Relaxed structures: C2/c GdNbO4(010) on P2/c GdTaO4(010)

1 cell of GdNbO4(010) on 1 of GdTaO4(010), with [001] along [100]; the film is strained by +2.4% and −1.9% in the plane and −0.2% along its normal. The learned potential PET-MAD placed the film on the substrate, for up to three pairs of terminations. DFT then relaxed up to 6 Å on each side of the interface, with the rest of the substrate held and the rest of the film rigid, and the same atoms of each slab alone.

The interface (16 Gd, 8 Nb, 64 O and 8 Ta atoms), relaxed in r2SCAN+rVV10:
96
Lattice="5.141 0 0 0.6189 5.2896 0 0 0 56" pbc="T T F"
O 4.016 2.881 6.679
O 2.053 5.063 6.678
Gd 5.294 1.325 7.634
Ta 3.032 3.969 7.784
O 1.66 2.725 8.522
O 4.407 5.21 8.524
O 1.393 0.063 9.33
O 4.055 2.581 9.33
Ta 2.725 1.322 10.018
Gd 0.464 3.968 10.368
O 3.907 0.508 11.201
O 1.541 2.136 11.199
O 4.216 3.185 12.093
O 1.853 4.75 12.093
Gd 0.155 1.322 12.919
Ta 3.035 3.967 13.312
O 1.701 2.689 14.03
O 4.369 5.245 14.03
O 1.391 0.045 14.704
O 4.059 2.6 14.704
Ta 2.725 1.322 15.421
Gd 0.464 3.967 15.815
O 3.907 0.54 16.641
O 1.544 2.105 16.641
O 4.216 3.185 17.554
O 1.853 4.75 17.554
Gd 0.155 1.322 18.381
Ta 3.035 3.967 18.774
O 1.701 2.689 19.492
O 4.369 5.245 19.492
O 1.391 0.045 20.166
O 4.059 2.6 20.166
Ta 2.725 1.322 20.883
Gd 0.464 3.967 21.276
O 3.907 0.54 22.103
O 1.544 2.105 22.103
O 4.21 3.179 23.002
O 1.86 4.755 23.002
Gd 0.155 1.322 23.841
Ta 3.035 3.967 24.217
O 1.696 2.708 24.944
O 4.374 5.226 24.944
O 1.392 0.063 25.607
O 4.06 2.581 25.607
Ta 2.726 1.322 26.346
Gd 0.465 3.967 26.699
O 3.902 0.525 27.551
O 1.55 2.119 27.551
O 4.202 3.16 28.43
O 1.87 4.774 28.43
Gd 0.156 1.322 29.307
Nb 3.036 3.967 29.62
O 1.798 2.677 30.381
O 4.274 5.256 30.381
O 4.368 2.68 31.086
O 1.704 5.253 31.085
Nb 0.465 3.967 31.857
Gd 2.726 1.322 32.153
O 1.631 3.149 33.038
O 4.44 4.784 33.038
O 1.325 0.498 33.911
O 4.127 2.145 33.912
Gd 3.036 3.966 34.8
Nb 0.156 1.322 35.087
O 4.074 0.032 35.866
O 1.378 2.612 35.866
O 1.504 0.031 36.574
O 3.949 2.613 36.575
Nb 2.727 1.322 37.352
Gd 0.465 3.966 37.641
O 3.895 0.498 38.529
O 1.557 2.145 38.529
O 4.205 3.143 39.409
O 1.866 4.79 39.41
Gd 0.155 1.322 40.298
Nb 3.036 3.967 40.586
O 1.813 2.676 41.364
O 4.258 5.257 41.364
O 4.384 2.676 42.072
O 1.688 5.258 42.073
Nb 0.466 3.966 42.85
Gd 2.726 1.322 43.139
O 1.634 3.143 44.027
O 4.437 4.79 44.027
O 1.347 0.489 44.898
O 4.105 2.155 44.897
Gd 3.037 3.967 45.771
Nb 0.155 1.323 46.045
O 4.055 0.016 46.772
O 1.4 2.628 46.773
O 1.43 0.057 47.603
O 4.027 2.588 47.6
Nb 2.727 1.324 48.375
Gd 0.466 3.968 48.45
O 3.705 0.226 49.451
O 1.754 2.429 49.452

The strained slab of C2/c GdNbO4(010) alone (8 Gd, 8 Nb and 32 O atoms), relaxed in r2SCAN+rVV10:
48
Lattice="5.141 0 0 0.6189 5.2896 0 0 0 34.56" pbc="T T F"
O 3.99 2.882 6.744
O 2.08 5.049 6.744
Gd 0.155 1.32 7.713
Nb 3.035 3.965 7.847
O 1.724 2.704 8.615
O 4.346 5.226 8.615
O 4.353 2.667 9.436
O 1.716 5.263 9.436
Nb 0.464 3.965 10.163
Gd 2.725 1.32 10.447
O 1.636 3.135 11.331
O 4.434 4.794 11.331
O 1.324 0.496 12.222
O 4.126 2.143 12.222
Gd 3.035 3.964 13.11
Nb 0.155 1.32 13.398
O 4.073 0.03 14.177
O 1.377 2.61 14.177
O 1.503 0.029 14.885
O 3.948 2.611 14.885
Nb 2.726 1.32 15.663
Gd 0.465 3.964 15.951
O 3.894 0.496 16.84
O 1.556 2.143 16.839
O 4.204 3.14 17.72
O 1.865 4.788 17.72
Gd 0.155 1.32 18.608
Nb 3.035 3.965 18.896
O 1.812 2.674 19.675
O 4.257 5.255 19.675
O 4.383 2.674 20.383
O 1.687 5.256 20.383
Nb 0.465 3.964 21.161
Gd 2.726 1.32 21.449
O 1.633 3.141 22.338
O 4.436 4.788 22.337
O 1.347 0.487 23.209
O 4.104 2.153 23.207
Gd 3.036 3.965 24.081
Nb 0.155 1.321 24.355
O 4.055 0.014 25.083
O 1.4 2.626 25.083
O 1.429 0.055 25.914
O 4.026 2.586 25.91
Nb 2.726 1.322 26.686
Gd 0.466 3.966 26.761
O 3.704 0.224 27.761
O 1.754 2.427 27.762
